Relaxed structures from a DFT study of BF3 adsorbed on W(110)

They can include metastable forms and reference structures, such as a clean host or a free molecule. Learned potentials proposed many of the starting structures, and made any amorphous part.

A slab (BF3W64), relaxed in rev-vdW-DF2 with the first 32 atoms held:
68
Lattice="10.9878 0 0 -3.6626 10.3594 0 0 0 25" pbc="T T F"
W 0 0 6
W 2.747 0 6
W 5.494 0 6
W 8.241 0 6
W -0.916 2.59 6
W 1.831 2.59 6
W 4.578 2.59 6
W 7.325 2.59 6
W -1.831 5.18 6
W 0.916 5.18 6
W 3.663 5.18 6
W 6.41 5.18 6
W -2.747 7.769 6
W 0 7.769 6
W 2.747 7.769 6
W 5.494 7.769 6
W 0.916 1.295 8.243
W 3.663 1.295 8.243
W 6.41 1.295 8.243
W 9.156 1.295 8.243
W 0 3.885 8.243
W 2.747 3.885 8.243
W 5.494 3.885 8.243
W 8.241 3.885 8.243
W -0.916 6.475 8.243
W 1.831 6.475 8.243
W 4.578 6.475 8.243
W 7.325 6.475 8.243
W -1.831 9.064 8.243
W 0.916 9.064 8.243
W 3.663 9.064 8.243
W 6.41 9.064 8.243
W 0.001 0 10.484
W 5.489 0.003 10.503
W 8.237 0.005 10.491
W -0.914 2.59 10.488
W 1.833 2.589 10.482
W 4.584 2.585 10.493
W 7.328 2.586 10.489
W -1.831 5.18 10.494
W 0.916 5.178 10.488
W 3.663 5.179 10.484
W 6.409 5.178 10.491
W -2.746 7.77 10.491
W 0.004 7.768 10.489
W 2.741 7.771 10.491
W 5.495 7.768 10.484
W -0.909 10.355 10.493
W 0.911 1.291 12.643
W 9.165 1.297 12.647
W 2.749 3.89 12.643
W 5.494 3.904 12.643
W 1.832 6.465 12.647
W 3.699 9.038 12.627
W -1.849 9.057 12.643
W 3.657 1.299 12.668
W 6.426 1.296 12.715
W 0.005 3.881 12.656
W 8.247 3.884 12.655
W -0.913 6.469 12.655
W 4.582 6.471 12.657
W 7.328 6.472 12.66
W 0.92 9.048 12.715
W 6.414 9.062 12.657
B 4.876 0.436 14.629
F 6.144 0.972 15.014
F 1.132 9.422 15.014
F 3.828 1.177 15.179

A slab (BF3W64), relaxed in rev-vdW-DF2 with the first 32 atoms held:
68
Lattice="10.9878 0 0 -3.6626 10.3594 0 0 0 25" pbc="T T F"
W 0 0 6
W 2.747 0 6
W 5.494 0 6
W 8.241 0 6
W -0.916 2.59 6
W 1.831 2.59 6
W 4.578 2.59 6
W 7.325 2.59 6
W -1.831 5.18 6
W 0.916 5.18 6
W 3.663 5.18 6
W 6.41 5.18 6
W -2.747 7.769 6
W 0 7.769 6
W 2.747 7.769 6
W 5.494 7.769 6
W 0.916 1.295 8.243
W 3.663 1.295 8.243
W 6.41 1.295 8.243
W 9.156 1.295 8.243
W 0 3.885 8.243
W 2.747 3.885 8.243
W 5.494 3.885 8.243
W 8.241 3.885 8.243
W -0.916 6.475 8.243
W 1.831 6.475 8.243
W 4.578 6.475 8.243
W 7.325 6.475 8.243
W -1.831 9.064 8.243
W 0.916 9.064 8.243
W 3.663 9.064 8.243
W 6.41 9.064 8.243
W 0 0 10.489
W 2.747 0 10.49
W 5.494 0 10.489
W 8.241 0 10.489
W -0.915 2.59 10.489
W 1.832 2.59 10.489
W 4.579 2.59 10.489
W 7.325 2.59 10.489
W -1.831 5.18 10.489
W 0.916 5.18 10.489
W 3.663 5.18 10.489
W 6.409 5.18 10.491
W -2.747 7.769 10.488
W 0 7.77 10.489
W 2.746 7.77 10.488
W 5.494 7.769 10.49
W 0.916 1.295 12.657
W 3.664 1.296 12.656
W 6.41 1.294 12.655
W 9.157 1.295 12.657
W 0 3.884 12.657
W 2.746 3.885 12.656
W 5.494 3.884 12.659
W 8.244 3.883 12.654
W -0.915 6.474 12.655
W 1.83 6.475 12.655
W 4.578 6.475 12.657
W 7.326 6.475 12.66
W -1.832 9.063 12.656
W 0.916 9.064 12.657
W 3.662 9.065 12.655
W 6.409 9.065 12.656
F 5.732 4.238 16.023
B 5.861 5.557 15.974
F 7.066 6.108 16.032
F 4.781 6.328 15.989

A slab (BF3W64), relaxed in rev-vdW-DF2 with the first 32 atoms held:
68
Lattice="10.9878 0 0 -3.6626 10.3594 0 0 0 25" pbc="T T F"
W 0 0 6
W 2.747 0 6
W 5.494 0 6
W 8.241 0 6
W -0.916 2.59 6
W 1.831 2.59 6
W 4.578 2.59 6
W 7.325 2.59 6
W -1.831 5.18 6
W 0.916 5.18 6
W 3.663 5.18 6
W 6.41 5.18 6
W -2.747 7.769 6
W 0 7.769 6
W 2.747 7.769 6
W 5.494 7.769 6
W 0.916 1.295 8.243
W 3.663 1.295 8.243
W 6.41 1.295 8.243
W 9.156 1.295 8.243
W 0 3.885 8.243
W 2.747 3.885 8.243
W 5.494 3.885 8.243
W 8.241 3.885 8.243
W -0.916 6.475 8.243
W 1.831 6.475 8.243
W 4.578 6.475 8.243
W 7.325 6.475 8.243
W -1.831 9.064 8.243
W 0.916 9.064 8.243
W 3.663 9.064 8.243
W 6.41 9.064 8.243
W 0 0 10.49
W 2.748 -0.001 10.488
W 5.494 0 10.489
W 8.241 0 10.488
W -0.915 2.59 10.491
W 1.831 2.59 10.489
W 4.578 2.59 10.489
W 7.325 2.59 10.489
W -1.831 5.18 10.489
W 0.915 5.18 10.488
W 3.662 5.18 10.489
W 6.409 5.18 10.489
W -2.747 7.77 10.489
W 0 7.77 10.489
W 2.747 7.769 10.49
W 5.494 7.77 10.489
W 0.916 1.295 12.657
W 3.664 1.295 12.655
W 6.409 1.295 12.655
W 9.156 1.295 12.66
W 0 3.886 12.659
W 2.748 3.884 12.656
W 5.494 3.885 12.657
W 8.238 3.887 12.654
W -0.916 6.475 12.655
W 1.83 6.474 12.656
W 4.578 6.475 12.657
W 7.325 6.475 12.657
W -1.831 9.064 12.655
W 0.916 9.065 12.657
W 3.663 9.066 12.656
W 6.411 9.064 12.656
F 0.724 1.45 15.99
F 9.426 1.661 16.034
B -0.359 2.217 15.975
F -0.234 3.537 16.024

A slab (BF3W64), relaxed in rev-vdW-DF2 with the first 32 atoms held:
68
Lattice="10.9878 0 0 -3.6626 10.3594 0 0 0 25" pbc="T T F"
W 0 0 6
W 2.747 0 6
W 5.494 0 6
W 8.241 0 6
W -0.916 2.59 6
W 1.831 2.59 6
W 4.578 2.59 6
W 7.325 2.59 6
W -1.831 5.18 6
W 0.916 5.18 6
W 3.663 5.18 6
W 6.41 5.18 6
W -2.747 7.769 6
W 0 7.769 6
W 2.747 7.769 6
W 5.494 7.769 6
W 0.916 1.295 8.243
W 3.663 1.295 8.243
W 6.41 1.295 8.243
W 9.156 1.295 8.243
W 0 3.885 8.243
W 2.747 3.885 8.243
W 5.494 3.885 8.243
W 8.241 3.885 8.243
W -0.916 6.475 8.243
W 1.831 6.475 8.243
W 4.578 6.475 8.243
W 7.325 6.475 8.243
W -1.831 9.064 8.243
W 0.916 9.064 8.243
W 3.663 9.064 8.243
W 6.41 9.064 8.243
W 0 0 10.49
W 2.747 0 10.489
W 5.494 0 10.489
W 8.241 0 10.489
W -0.915 2.59 10.489
W 1.832 2.59 10.488
W 4.578 2.59 10.489
W 7.326 2.59 10.489
W -1.831 5.18 10.489
W 0.916 5.18 10.49
W 3.662 5.18 10.491
W 6.41 5.18 10.489
W -2.747 7.77 10.489
W -0.001 7.77 10.488
W 2.747 7.769 10.489
W 5.494 7.769 10.488
W 0.917 1.296 12.656
W 3.663 1.295 12.655
W 6.41 1.295 12.657
W 9.157 1.295 12.657
W -0.001 3.885 12.656
W 2.747 3.884 12.659
W 5.497 3.883 12.654
W 8.241 3.884 12.657
W -0.917 6.475 12.655
W 1.831 6.475 12.657
W 4.579 6.475 12.659
W 7.326 6.475 12.655
W -1.831 9.064 12.657
W 0.915 9.066 12.655
W 3.662 9.066 12.656
W 6.409 9.063 12.656
F 2.988 4.255 16.036
B 3.112 5.575 15.978
F 4.315 6.131 16.031
F 2.029 6.341 15.986

A slab (BF3W64), relaxed in rev-vdW-DF2 with the first 32 atoms held:
68
Lattice="10.9878 0 0 -3.6626 10.3594 0 0 0 25" pbc="T T F"
W 0 0 6
W 2.747 0 6
W 5.494 0 6
W 8.241 0 6
W -0.916 2.59 6
W 1.831 2.59 6
W 4.578 2.59 6
W 7.325 2.59 6
W -1.831 5.18 6
W 0.916 5.18 6
W 3.663 5.18 6
W 6.41 5.18 6
W -2.747 7.769 6
W 0 7.769 6
W 2.747 7.769 6
W 5.494 7.769 6
W 0.916 1.295 8.243
W 3.663 1.295 8.243
W 6.41 1.295 8.243
W 9.156 1.295 8.243
W 0 3.885 8.243
W 2.747 3.885 8.243
W 5.494 3.885 8.243
W 8.241 3.885 8.243
W -0.916 6.475 8.243
W 1.831 6.475 8.243
W 4.578 6.475 8.243
W 7.325 6.475 8.243
W -1.831 9.064 8.243
W 0.916 9.064 8.243
W 3.663 9.064 8.243
W 6.41 9.064 8.243
W 0 0 10.489
W 2.747 0 10.489
W 5.494 0 10.489
W 8.241 0 10.49
W -0.916 2.59 10.488
W 1.831 2.59 10.489
W 4.579 2.589 10.488
W 7.325 2.59 10.489
W -1.832 5.18 10.489
W 0.916 5.18 10.491
W 3.662 5.179 10.49
W 6.409 5.18 10.489
W -2.747 7.77 10.489
W 0 7.77 10.489
W 2.747 7.77 10.488
W 5.494 7.769 10.489
W 0.917 1.294 12.656
W 3.663 1.294 12.655
W 6.409 1.295 12.656
W 9.157 1.296 12.656
W -0.001 3.885 12.659
W 2.747 3.885 12.657
W 5.495 3.885 12.655
W 8.24 3.885 12.655
W -0.919 6.477 12.654
W 1.831 6.476 12.66
W 4.579 6.474 12.656
W 7.325 6.475 12.657
W -1.832 9.065 12.657
W 0.915 9.065 12.655
W 3.662 9.064 12.656
W 6.409 9.065 12.657
F 2.541 4.031 15.987
F 0.254 4.232 16.022
B 1.455 4.793 15.971
F 1.573 6.113 16.028
